Relaxed structures: Fm-3m SrO(100) on I23 Bi12GeO20(100)

8 cells of SrO(100) on 1 of Bi12GeO20(100), with [010] along [001]; the film is strained by −1.8% and −1.8% in the plane and +1.2% along its normal. The learned potential PET-MAD placed the film on the substrate, for up to three pairs of terminations. DFT then relaxed up to 6 Å on each side of the interface, with the rest of the substrate held and the rest of the film rigid, and the same atoms of each slab alone.

The interface (48 Bi, 4 Ge, 136 O and 56 Sr atoms), relaxed in r2SCAN+rVV10:
244
Lattice="10.1127 0 0 0 10.1127 0 0 0 50.4" pbc="T T F"
O 3.459 5.045 6.603
O 6.66 5.066 6.605
Bi 6.849 0.262 7.104
Bi 5 3.392 7.059
Bi 5.116 6.715 7.059
Bi 3.261 9.844 7.107
O 7.903 2.098 7.428
O 2.202 8.006 7.423
O 0.222 3.726 7.559
O 9.889 6.387 7.559
O 5.136 1.267 7.75
O 4.972 8.838 7.755
Bi 1.959 4.95 8.105
Bi 8.158 5.164 8.111
O 3.146 3.088 8.307
O 6.968 7.024 8.311
Bi 9.818 1.906 8.371
Bi 0.289 8.207 8.372
O 2.481 0.173 8.973
O 7.629 9.938 8.972
O 5.867 3.922 9.071
O 4.243 6.187 9.069
Bi 3.268 1.909 10.105
O 8.792 2.553 10.145
O 1.318 7.559 10.143
Bi 6.843 8.205 10.105
Ge 5.055 5.056 10.168
Bi 6.854 1.759 10.408
O 1.328 2.568 10.391
O 8.782 7.541 10.395
Bi 3.256 8.353 10.408
O 3.977 4.139 11.198
O 6.13 5.974 11.201
O 7.649 0.158 11.632
O 2.467 9.956 11.63
Bi 8.288 4.904 12.015
Bi 1.825 5.208 12.015
Bi 0.152 1.771 12.069
Bi 9.961 8.342 12.069
O 7.036 3.077 12.224
O 3.077 7.036 12.224
O 4.934 1.349 12.744
O 5.179 8.764 12.744
O 9.99 3.708 12.801
O 0.123 6.405 12.801
O 1.98 1.98 13.321
O 8.133 8.133 13.321
Bi 3.231 0.152 13.53
Bi 5.208 3.286 13.476
Bi 4.904 6.827 13.476
Bi 6.881 9.961 13.53
O 2.557 4.934 13.952
O 7.556 5.179 13.952
O 9.09 1.023 14.278
O 1.023 9.09 14.278
Bi 1.771 3.231 15.149
Bi 8.342 6.881 15.149
O 6.405 2.5 15.178
O 3.708 7.613 15.178
Ge 0 0 15.301
O 3.708 2.5 15.423
O 6.405 7.613 15.423
Bi 8.342 3.231 15.453
Bi 1.771 6.881 15.453
O 1.023 1.023 16.324
O 9.09 9.09 16.324
O 7.556 4.934 16.649
O 2.557 5.179 16.649
Bi 6.881 0.152 17.071
Bi 4.904 3.286 17.126
Bi 5.208 6.827 17.126
Bi 3.231 9.961 17.071
O 8.133 1.98 17.28
O 1.98 8.133 17.28
O 0.123 3.708 17.8
O 9.99 6.405 17.8
O 5.179 1.349 17.857
O 4.934 8.764 17.857
O 3.077 3.077 18.377
O 7.036 7.036 18.377
Bi 9.961 1.771 18.532
Bi 0.152 8.342 18.532
Bi 1.825 4.904 18.587
Bi 8.288 5.208 18.587
O 2.5 0.123 19.008
O 7.613 9.99 19.008
O 6.079 4.033 19.334
O 4.033 6.079 19.334
Bi 3.286 1.825 20.205
O 8.764 2.557 20.234
O 1.349 7.556 20.234
Bi 6.827 8.288 20.205
Ge 5.056 5.056 20.357
Bi 6.827 1.825 20.509
O 1.349 2.557 20.48
O 8.764 7.556 20.48
Bi 3.286 8.288 20.509
O 4.019 4.038 21.362
O 6.094 6.074 21.363
O 7.596 0.124 21.715
O 2.516 9.988 21.715
Bi 0.123 1.794 22.11
Bi 9.989 8.317 22.11
Bi 8.233 4.886 22.233
Bi 1.879 5.226 22.23
O 7.044 3.072 22.318
O 3.07 7.04 22.317
O 4.948 1.347 22.79
O 5.163 8.765 22.791
O 9.926 3.667 22.959
O 0.188 6.445 22.96
O 1.957 2 23.375
O 8.155 8.111 23.375
Bi 3.308 0.167 23.638
Bi 5.173 3.268 23.632
Bi 4.938 6.844 23.632
Bi 6.805 9.945 23.638
O 2.578 5.022 24.213
O 7.535 5.088 24.217
O 9.078 1.083 24.393
O 1.033 9.028 24.397
O 6.428 2.324 25.127
O 3.683 7.787 25.127
Bi 1.873 3.058 25.218
Bi 8.238 7.056 25.221
O 3.804 2.427 25.334
O 6.307 7.686 25.334
Ge 10.111 0 25.355
Bi 8.313 2.989 25.43
Bi 1.798 7.123 25.429
O 1.104 1.073 26.167
O 9.003 9.043 26.167
Sr 5.019 2.494 27.502
O 7.818 2.564 27.537
O 2.292 7.55 27.536
Sr 5.091 7.619 27.501
Sr 2.498 0.079 28.039
Sr 7.612 10.035 28.04
O 5.055 0 28.13
O 5.055 5.057 28.136
Sr 0.13 2.463 28.291
O 2.59 2.61 28.256
Sr 2.551 5.028 28.262
Sr 7.558 5.085 28.262
O 10.111 5.057 28.282
O 7.52 7.504 28.254
Sr 9.981 7.651 28.292
O 10.112 0 28.531
Sr 5.055 0.001 30.628
O 7.566 0.018 30.71
O 7.579 5.018 30.715
O 2.531 5.096 30.715
Sr 5.055 5.057 30.688
O 2.544 10.095 30.711
Sr 2.619 2.504 30.763
O 5.107 2.535 30.848
Sr 7.552 2.497 30.84
O 10.105 2.546 30.788
Sr 10.111 5.057 30.789
O 0.005 7.568 30.788
Sr 2.558 7.617 30.84
O 5.003 7.578 30.848
Sr 7.491 7.609 30.763
Sr 10.111 0.001 30.85
Sr 2.527 0.001 33.367
O 5.055 0.001 33.367
Sr 7.583 0.001 33.367
O 10.111 0.001 33.367
O 2.527 2.529 33.367
Sr 5.055 2.529 33.367
O 7.583 2.529 33.367
Sr 10.111 2.529 33.367
Sr 2.527 5.057 33.367
O 5.055 5.057 33.367
Sr 7.583 5.057 33.367
O 10.111 5.057 33.367
O 2.527 7.585 33.367
Sr 5.055 7.585 33.367
O 7.583 7.585 33.367
Sr 10.111 7.585 33.367
O 2.527 0.001 35.972
Sr 5.055 0.001 35.972
O 7.583 0.001 35.972
Sr 10.111 0.001 35.972
Sr 2.527 2.529 35.972
O 5.055 2.529 35.972
Sr 7.583 2.529 35.972
O 10.111 2.529 35.972
O 2.527 5.057 35.972
Sr 5.055 5.057 35.972
O 7.583 5.057 35.972
Sr 10.111 5.057 35.972
Sr 2.527 7.585 35.972
O 5.055 7.585 35.972
Sr 7.583 7.585 35.972
O 10.111 7.585 35.972
Sr 2.527 0.001 38.577
O 5.055 0.001 38.577
Sr 7.583 0.001 38.577
O 10.111 0.001 38.577
O 2.527 2.529 38.577
Sr 5.055 2.529 38.577
O 7.583 2.529 38.577
Sr 10.111 2.529 38.577
Sr 2.527 5.057 38.577
O 5.055 5.057 38.577
Sr 7.583 5.057 38.577
O 10.111 5.057 38.577
O 2.527 7.585 38.577
Sr 5.055 7.585 38.577
O 7.583 7.585 38.577
Sr 10.111 7.585 38.577
O 2.526 -0.001 41.176
Sr 5.055 0 41.181
O 7.582 -0.001 41.176
Sr 10.111 0 41.181
Sr 2.527 2.528 41.181
O 5.054 2.527 41.176
Sr 7.583 2.528 41.181
O 10.11 2.527 41.176
O 2.526 5.056 41.176
Sr 5.055 5.057 41.181
O 7.582 5.056 41.176
Sr 10.111 5.057 41.181
Sr 2.527 7.585 41.181
O 5.054 7.584 41.176
Sr 7.583 7.585 41.181
O 10.11 7.584 41.176
O 2.526 2.522 43.683
O 7.582 2.522 43.683
O 5.054 5.05 43.683
O 10.11 5.05 43.683
O 2.526 7.578 43.683
O 7.582 7.578 43.683
O 5.054 10.107 43.683
O 10.11 10.107 43.683
Sr 5.054 2.526 43.763
Sr 10.11 2.526 43.763
Sr 2.526 5.054 43.763
Sr 7.582 5.054 43.763
Sr 5.054 7.582 43.763
Sr 10.11 7.582 43.763
Sr 2.526 10.11 43.763
Sr 7.582 10.11 43.763

The strained slab of Fm-3m SrO(100) alone (56 O and 56 Sr atoms), relaxed in r2SCAN+rVV10:
112
Lattice="10.1127 0 0 0 10.1127 0 0 0 28.8" pbc="T T F"
Sr 2.528 0 6.629
Sr 7.585 0 6.629
Sr 0 2.528 6.629
Sr 5.056 2.528 6.629
Sr 2.528 5.057 6.629
Sr 7.585 5.057 6.629
Sr 0 7.585 6.629
Sr 5.056 7.585 6.629
O 0 -0.001 6.693
O 5.057 -0.001 6.693
O 2.528 2.527 6.693
O 7.585 2.527 6.693
O 0 5.056 6.693
O 5.057 5.056 6.693
O 2.528 7.584 6.693
O 7.585 7.584 6.693
Sr 0 0.001 9.202
O 2.528 0.001 9.176
Sr 5.057 0.001 9.202
O 7.585 0.001 9.176
O 0 2.529 9.176
Sr 2.528 2.529 9.202
O 5.056 2.529 9.176
Sr 7.585 2.529 9.202
Sr 0 5.058 9.202
O 2.528 5.057 9.176
Sr 5.057 5.058 9.202
O 7.585 5.057 9.176
O 0 7.585 9.176
Sr 2.528 7.586 9.202
O 5.056 7.585 9.176
Sr 7.585 7.586 9.202
O 0.001 0.002 11.795
Sr 2.529 0.002 11.795
O 5.057 0.002 11.795
Sr 7.585 0.002 11.795
Sr 0.001 2.53 11.795
O 2.529 2.53 11.795
Sr 5.057 2.53 11.795
O 7.585 2.53 11.795
O 0.001 5.059 11.795
Sr 2.529 5.059 11.795
O 5.057 5.059 11.795
Sr 7.585 5.059 11.795
Sr 0.001 7.587 11.795
O 2.529 7.587 11.795
Sr 5.057 7.587 11.795
O 7.585 7.587 11.795
Sr 0.001 0.002 14.4
O 2.529 0.002 14.4
Sr 5.057 0.002 14.4
O 7.585 0.002 14.4
O 0.001 2.53 14.4
Sr 2.529 2.53 14.4
O 5.057 2.53 14.4
Sr 7.585 2.53 14.4
Sr 0.001 5.059 14.4
O 2.529 5.059 14.4
Sr 5.057 5.059 14.4
O 7.585 5.059 14.4
O 0.001 7.587 14.4
Sr 2.529 7.587 14.4
O 5.057 7.587 14.4
Sr 7.585 7.587 14.4
O 0.001 0.002 17.005
Sr 2.529 0.002 17.005
O 5.057 0.002 17.005
Sr 7.585 0.002 17.005
Sr 0.001 2.53 17.005
O 2.529 2.53 17.005
Sr 5.057 2.53 17.005
O 7.585 2.53 17.005
O 0.001 5.059 17.005
Sr 2.529 5.059 17.005
O 5.057 5.059 17.005
Sr 7.585 5.059 17.005
Sr 0.001 7.587 17.005
O 2.529 7.587 17.005
Sr 5.057 7.587 17.005
O 7.585 7.587 17.005
Sr 0.001 0.002 19.609
O 2.528 0.001 19.604
Sr 5.057 0.002 19.609
O 7.584 0.001 19.604
O 0 2.529 19.604
Sr 2.529 2.53 19.609
O 5.056 2.529 19.604
Sr 7.585 2.53 19.609
Sr 0.001 5.058 19.609
O 2.528 5.057 19.604
Sr 5.057 5.058 19.609
O 7.584 5.057 19.604
O 0 7.586 19.604
Sr 2.529 7.586 19.609
O 5.056 7.586 19.604
Sr 7.585 7.586 19.609
O 2.528 2.524 22.11
O 7.584 2.524 22.11
O -0.001 5.052 22.11
O 5.056 5.052 22.11
O 2.528 7.58 22.11
O 7.584 7.58 22.11
O -0.001 10.108 22.11
O 5.056 10.108 22.11
Sr 2.528 -0.001 22.19
Sr 7.584 -0.001 22.19
Sr 0 2.527 22.19
Sr 5.056 2.527 22.19
Sr 2.528 5.056 22.19
Sr 7.584 5.056 22.19
Sr 0 7.584 22.19
Sr 5.056 7.584 22.19

The interface (48 Bi, 4 Ge, 136 O and 56 Sr atoms), relaxed in r2SCAN+rVV10:
244
Lattice="10.1127 0 0 0 10.1127 0 0 0 51.2" pbc="T T F"
O 8.972 1.001 6.84
O 1.145 9.11 6.844
Ge 0.001 0 7.68
O 6.221 2.245 7.736
Bi 8.149 2.859 7.677
Bi 1.971 7.251 7.672
O 3.896 7.87 7.742
Bi 1.538 3.21 8.059
Bi 8.581 6.895 8.059
O 3.36 2.311 8.245
O 6.755 7.786 8.244
O 9.195 9.016 8.749
O 0.919 1.095 8.751
O 7.653 5.002 8.907
O 2.462 5.104 8.906
Bi 4.951 3.212 9.32
Bi 5.166 6.891 9.324
Bi 6.803 0.087 9.37
Bi 3.314 10.018 9.372
O 8.195 2.045 9.655
O 1.918 8.063 9.652
O 0.509 3.506 9.992
O 9.601 6.607 9.994
O 5.13 1.319 10.24
O 4.985 8.787 10.241
Bi 9.955 1.7 10.921
O 3.253 3.267 10.945
O 6.859 6.84 10.947
Bi 0.159 8.413 10.92
Bi 2.003 4.959 10.966
Bi 8.112 5.151 10.968
O 2.491 0.169 11.322
O 7.625 9.943 11.321
O 6.146 4.064 11.731
O 3.967 6.046 11.728
Bi 3.286 1.825 12.57
O 8.764 2.557 12.6
O 1.349 7.556 12.6
Bi 6.827 8.288 12.57
Ge 5.056 5.056 12.722
O 1.349 2.557 12.845
O 8.764 7.556 12.845
Bi 6.827 1.825 12.874
Bi 3.286 8.288 12.874
O 4.033 4.033 13.745
O 6.079 6.079 13.745
O 7.613 0.123 14.071
O 2.5 9.99 14.071
Bi 0.152 1.771 14.547
Bi 8.288 4.904 14.493
Bi 1.825 5.208 14.493
Bi 9.961 8.342 14.547
O 7.036 3.077 14.702
O 3.077 7.036 14.702
O 4.934 1.349 15.222
O 5.179 8.764 15.222
O 9.99 3.708 15.279
O 0.123 6.405 15.279
O 1.98 1.98 15.799
O 8.133 8.133 15.799
Bi 3.231 0.152 16.008
Bi 5.208 3.286 15.954
Bi 4.904 6.827 15.954
Bi 6.881 9.961 16.008
O 2.557 4.934 16.43
O 7.556 5.179 16.43
O 9.09 1.023 16.756
O 1.023 9.09 16.756
Bi 1.771 3.231 17.626
Bi 8.342 6.881 17.626
O 6.405 2.5 17.656
O 3.708 7.613 17.656
Ge 0 0 17.779
O 3.708 2.5 17.901
Bi 8.342 3.231 17.931
Bi 1.771 6.881 17.931
O 6.405 7.613 17.901
O 1.023 1.023 18.802
O 9.09 9.09 18.802
O 7.556 4.934 19.127
O 2.557 5.179 19.127
Bi 6.881 0.152 19.549
Bi 3.231 9.961 19.549
Bi 4.904 3.286 19.604
Bi 5.208 6.827 19.604
O 8.133 1.98 19.758
O 1.98 8.133 19.758
O 5.179 1.349 20.335
O 0.123 3.708 20.278
O 9.99 6.405 20.278
O 4.934 8.764 20.335
O 3.077 3.077 20.855
O 7.036 7.036 20.855
Bi 9.961 1.771 21.01
Bi 0.152 8.342 21.01
Bi 1.825 4.904 21.064
Bi 8.288 5.208 21.064
O 7.664 9.957 21.444
O 2.479 0.165 21.468
O 4.032 6.067 21.713
O 6.098 4.051 21.883
Bi 3.309 1.798 22.722
O 8.77 2.571 22.678
O 1.301 7.613 22.726
Bi 6.826 8.33 22.652
Ge 4.96 5.04 22.784
Bi 6.871 1.807 22.925
Bi 3.199 8.398 23.011
O 8.722 7.497 23.058
O 1.401 2.547 23.194
O 3.91 4.028 23.754
O 5.88 6.077 23.919
O 7.668 0.043 24.048
O 2.533 0.01 24.161
Bi 1.87 5.041 24.702
Bi 0.24 1.628 24.756
Bi 8.268 4.685 24.83
O 3.086 6.992 24.784
Bi 9.819 8.068 24.813
O 6.984 2.742 24.885
O 5.317 8.739 25.077
O 0.002 6.156 25.564
O 9.782 3.433 25.657
Bi 4.981 6.811 25.755
O 8.061 8.098 26.02
Bi 6.901 9.889 25.978
O 4.794 1.244 26.103
Bi 5.304 3.397 26.181
Bi 3.116 0.029 26.383
O 1.616 1.486 26.384
O 2.631 4.644 26.49
O 7.069 4.851 26.513
O 5.667 3.136 28.314
Sr 0.737 5.697 28.263
Sr 8.38 3.302 28.392
Sr 2.961 3.259 28.546
O 5.724 8.251 28.534
O 3.196 0.587 28.636
Sr 8.351 8.131 28.617
Sr 0.59 0.695 28.701
O 8.217 0.663 28.657
O 0.737 8.243 28.728
Sr 5.721 0.658 28.831
Sr 5.873 5.718 28.814
O 0.608 3.225 28.924
O 8.412 5.716 28.949
Sr 3.195 8.091 28.917
O 3.362 5.717 28.968
O 0.677 0.637 31.275
Sr 3.162 0.664 31.324
O 5.715 0.653 31.275
Sr 8.284 0.667 31.275
O 3.232 3.131 31.281
Sr 0.643 3.222 31.313
O 8.198 3.15 31.314
O 5.783 5.694 31.307
Sr 8.357 5.675 31.328
Sr 0.656 8.187 31.295
O 3.243 8.248 31.333
O 8.248 8.255 31.291
Sr 5.738 3.19 31.356
Sr 3.187 5.645 31.357
O 0.727 5.721 31.446
Sr 5.776 8.212 31.359
Sr 0.684 0.642 33.919
O 3.212 0.642 33.919
Sr 5.741 0.642 33.919
O 8.269 0.642 33.919
O 0.684 3.17 33.919
Sr 3.212 3.17 33.919
O 5.741 3.17 33.919
Sr 8.269 3.17 33.919
Sr 0.684 5.698 33.919
O 3.212 5.698 33.919
Sr 5.741 5.698 33.919
O 8.269 5.698 33.919
O 0.684 8.226 33.919
Sr 3.212 8.226 33.919
O 5.741 8.226 33.919
Sr 8.269 8.226 33.919
O 0.684 0.642 36.524
Sr 3.212 0.642 36.524
O 5.741 0.642 36.524
Sr 8.269 0.642 36.524
Sr 0.684 3.17 36.524
O 3.212 3.17 36.524
Sr 5.741 3.17 36.524
O 8.269 3.17 36.524
O 0.684 5.698 36.524
Sr 3.212 5.698 36.524
O 5.741 5.698 36.524
Sr 8.269 5.698 36.524
Sr 0.684 8.226 36.524
O 3.212 8.226 36.524
Sr 5.741 8.226 36.524
O 8.269 8.226 36.524
Sr 0.684 0.642 39.129
O 3.212 0.642 39.129
Sr 5.741 0.642 39.129
O 8.269 0.642 39.129
O 0.684 3.17 39.129
Sr 3.212 3.17 39.129
O 5.741 3.17 39.129
Sr 8.269 3.17 39.129
Sr 0.684 5.698 39.129
O 3.212 5.698 39.129
Sr 5.741 5.698 39.129
O 8.269 5.698 39.129
O 0.684 8.226 39.129
Sr 3.212 8.226 39.129
O 5.741 8.226 39.129
Sr 8.269 8.226 39.129
O 0.683 0.641 41.728
Sr 3.212 0.642 41.733
O 5.739 0.641 41.728
Sr 8.269 0.642 41.733
Sr 0.684 3.17 41.733
O 3.211 3.169 41.728
Sr 5.741 3.17 41.733
O 8.268 3.169 41.728
O 0.683 5.697 41.728
Sr 3.212 5.698 41.733
O 5.739 5.697 41.728
Sr 8.269 5.698 41.733
Sr 0.684 8.226 41.733
O 3.211 8.225 41.728
Sr 5.741 8.226 41.733
O 8.268 8.225 41.728
O 3.211 0.635 44.235
O 8.268 0.635 44.235
O 0.683 3.163 44.235
O 5.739 3.163 44.235
O 3.211 5.692 44.235
O 8.268 5.692 44.235
O 0.683 8.22 44.235
O 5.739 8.22 44.235
Sr 0.683 0.639 44.315
Sr 5.74 0.639 44.315
Sr 3.212 3.167 44.315
Sr 8.268 3.167 44.315
Sr 0.683 5.695 44.315
Sr 5.74 5.695 44.315
Sr 3.212 8.223 44.315
Sr 8.268 8.223 44.315
